Relaxed structures: Pnma NaMgF3(001) on Pnma YScO3(100)

1 cell of NaMgF3(001) on 1 of YScO3(100), with [100] along [001]; the film is strained by +4.5% and −0.5% in the plane and −1.2% along its normal. The learned potential PET-MAD placed the film on the substrate, for up to three pairs of terminations. DFT then relaxed up to 6 Å on each side of the interface, with the rest of the substrate held and the rest of the film rigid, and the same atoms of each slab alone.

The interface (42 F, 14 Mg, 14 Na, 42 O, 14 Sc and 14 Y atoms), relaxed in r2SCAN+rVV10:
140
Lattice="5.4169 0 0 0 7.8883 0 0 0 50.4" pbc="T T F"
O 3.432 0.138 6.539
O 3.432 3.809 6.537
O 0.574 1.974 6.985
Y 2.796 5.918 7.211
Sc 5.248 0.116 7.395
Sc 5.247 3.831 7.394
Y 2.654 1.975 7.549
O 4.911 5.918 7.548
O 1.573 4.487 8.494
O 1.574 7.346 8.494
O 4.4 0.506 9.143
O 4.399 3.435 9.141
O 1.989 1.973 9.816
Y 0.148 5.917 9.809
Sc 2.673 0.02 10.178
Sc 2.672 3.925 10.179
O 3.386 5.917 10.426
Y 5.303 1.973 10.569
O 1.044 4.484 11.324
O 1.046 7.349 11.325
O 3.734 0.532 11.935
O 3.734 3.413 11.935
O 0.702 1.972 12.711
Y 2.606 5.916 12.673
Sc 0 0 13.037
Sc 0 3.944 13.037
Y 2.811 1.972 13.401
O 4.715 5.916 13.363
O 1.683 4.476 14.139
O 1.683 7.357 14.139
O 4.392 0.532 14.793
O 4.392 3.413 14.793
Y 0.102 5.916 15.53
O 2.006 1.972 15.568
Sc 2.708 0 15.894
Sc 2.708 3.944 15.894
O 3.41 5.916 16.22
Y 5.314 1.972 16.258
O 1.025 4.476 16.996
O 1.025 7.357 16.996
O 3.734 0.532 17.65
O 3.734 3.413 17.65
O 0.702 1.972 18.426
Y 2.606 5.916 18.388
Sc 0 0 18.752
Sc 0 3.944 18.752
Y 2.811 1.972 19.116
O 4.715 5.916 19.078
O 1.683 4.476 19.853
O 1.683 7.357 19.853
O 4.384 0.534 20.489
O 4.384 3.411 20.489
Y 0.111 5.916 21.23
O 2.016 1.972 21.312
Sc 2.722 3.948 21.601
Sc 2.722 7.885 21.601
O 3.419 5.916 21.938
Y 5.294 1.973 21.984
O 1.029 4.474 22.692
O 1.03 7.356 22.694
O 3.788 0.539 23.322
O 3.788 3.405 23.321
Y 2.659 5.916 24.119
O 0.637 1.972 24.172
Sc 0.064 4.014 24.44
Sc 0.064 7.818 24.439
Y 2.742 1.972 24.712
O 4.748 5.916 24.819
O 1.84 4.257 25.404
O 1.84 7.574 25.405
F 4.309 0.581 26.132
F 4.308 3.362 26.131
F 2.263 1.972 27.037
Na 0.038 5.917 27.133
Mg 2.678 3.993 27.168
Mg 2.678 7.839 27.168
Na 5.386 1.972 27.516
F 3.067 5.916 27.512
F 1.014 4.004 28.224
F 1.014 7.828 28.225
F 3.74 0.361 28.811
F 3.74 3.582 28.81
F 5.11 5.915 29.568
Na 2.502 1.973 29.792
Na 2.832 5.916 29.808
Mg 5.362 3.985 29.863
Mg 5.362 7.846 29.863
F 0.207 1.971 30.074
F 1.593 4.315 30.894
F 1.592 7.515 30.894
F 4.325 4.21 31.503
F 4.325 7.621 31.503
F 2.819 1.971 32.024
Na 0.234 5.916 32.406
Mg 2.656 3.943 32.493
Mg 2.657 7.887 32.493
Na 5.078 1.971 32.579
F 2.494 5.915 32.961
F 1.036 0.386 33.516
F 1.036 3.556 33.516
F 3.744 0.386 34.071
F 3.744 3.556 34.072
F 5.202 5.915 34.627
Na 2.37 1.971 35.008
Mg 5.365 3.943 35.096
Mg 5.366 7.887 35.094
Na 2.943 5.915 35.181
F 0.111 1.971 35.563
F 1.57 4.331 36.117
F 1.569 7.5 36.119
F 4.279 4.328 36.675
F 4.278 7.502 36.672
F 2.819 1.971 37.228
Na 0.234 5.916 37.61
Mg 2.656 3.943 37.697
Mg 2.657 7.887 37.697
Na 5.078 1.971 37.783
F 2.494 5.915 38.165
F 1.036 0.386 38.72
F 1.036 3.556 38.72
F 3.766 0.368 39.292
F 3.766 3.576 39.294
F 5.222 5.917 39.91
Na 2.424 1.97 40.241
Mg 5.389 0.005 40.339
Mg 5.388 3.94 40.339
Na 2.949 5.917 40.357
F 0.139 1.972 40.793
F 1.697 4.228 41.21
F 1.696 7.606 41.212
F 4.372 4.223 42.018
F 4.371 7.612 42.018
F 2.959 1.974 42.782
Mg 2.62 3.98 42.86
Mg 2.62 7.855 42.86
Na 0.009 1.975 43.085
Na 0.187 5.918 43.253
F 2.749 5.917 43.288
F 1.037 0.136 43.872
F 1.041 3.807 43.876

The strained slab of Pnma NaMgF3(001) alone (42 F, 14 Mg and 14 Na atoms), relaxed in r2SCAN+rVV10:
70
Lattice="5.4169 0 0 0 7.8883 0 0 0 30.72" pbc="T T F"
F 4.31 4.048 6.591
F 4.31 7.791 6.59
F 2.482 1.974 7.118
Na 5.259 1.975 7.174
Na 5.315 5.92 7.364
Mg 2.71 0.049 7.572
Mg 2.71 3.9 7.571
F 2.399 5.918 7.65
F 0.969 0.253 8.451
F 0.97 3.693 8.452
F 3.623 0.304 9.235
F 3.623 3.641 9.234
F 5.147 5.916 9.659
Na 2.364 1.974 10.097
Mg 5.343 3.949 10.113
Mg 5.343 7.883 10.113
Na 2.883 5.917 10.187
F 0.11 1.972 10.538
F 1.555 4.322 11.154
F 1.555 7.508 11.155
F 4.294 4.31 11.748
F 4.294 7.52 11.748
F 2.813 1.97 12.285
Na 0.228 5.915 12.667
Na 5.072 1.97 12.84
Mg 2.65 3.942 12.754
Mg 2.651 7.886 12.754
F 2.488 5.914 13.222
F 1.03 0.385 13.777
F 1.029 3.555 13.777
F 3.738 0.385 14.332
F 3.738 3.555 14.333
F 5.196 5.914 14.887
Na 2.364 1.97 15.269
Mg 5.359 3.942 15.356
Na 2.937 5.915 15.442
Mg 5.36 7.886 15.355
F 0.105 1.97 15.824
F 1.564 4.33 16.378
F 1.563 7.499 16.38
F 4.273 4.327 16.936
F 4.272 7.502 16.933
F 2.813 1.97 17.489
Na 0.228 5.915 17.871
Na 5.072 1.97 18.044
Mg 2.65 3.942 17.957
Mg 2.651 7.886 17.958
F 2.488 5.914 18.426
F 1.03 0.385 18.98
F 1.029 3.555 18.981
F 3.76 0.367 19.552
F 3.759 3.575 19.555
F 5.216 5.916 20.171
Na 2.417 1.969 20.502
Mg 5.383 0.005 20.6
Mg 5.382 3.939 20.6
Na 2.942 5.916 20.617
F 0.133 1.971 21.054
F 1.691 4.227 21.471
F 1.69 7.605 21.473
F 4.365 4.222 22.279
F 4.365 7.611 22.278
F 2.952 1.973 23.043
Mg 2.614 3.979 23.121
Mg 2.614 7.854 23.121
Na 0.003 1.974 23.346
Na 0.181 5.917 23.514
F 2.742 5.917 23.548
F 1.031 0.135 24.133
F 1.035 3.806 24.137
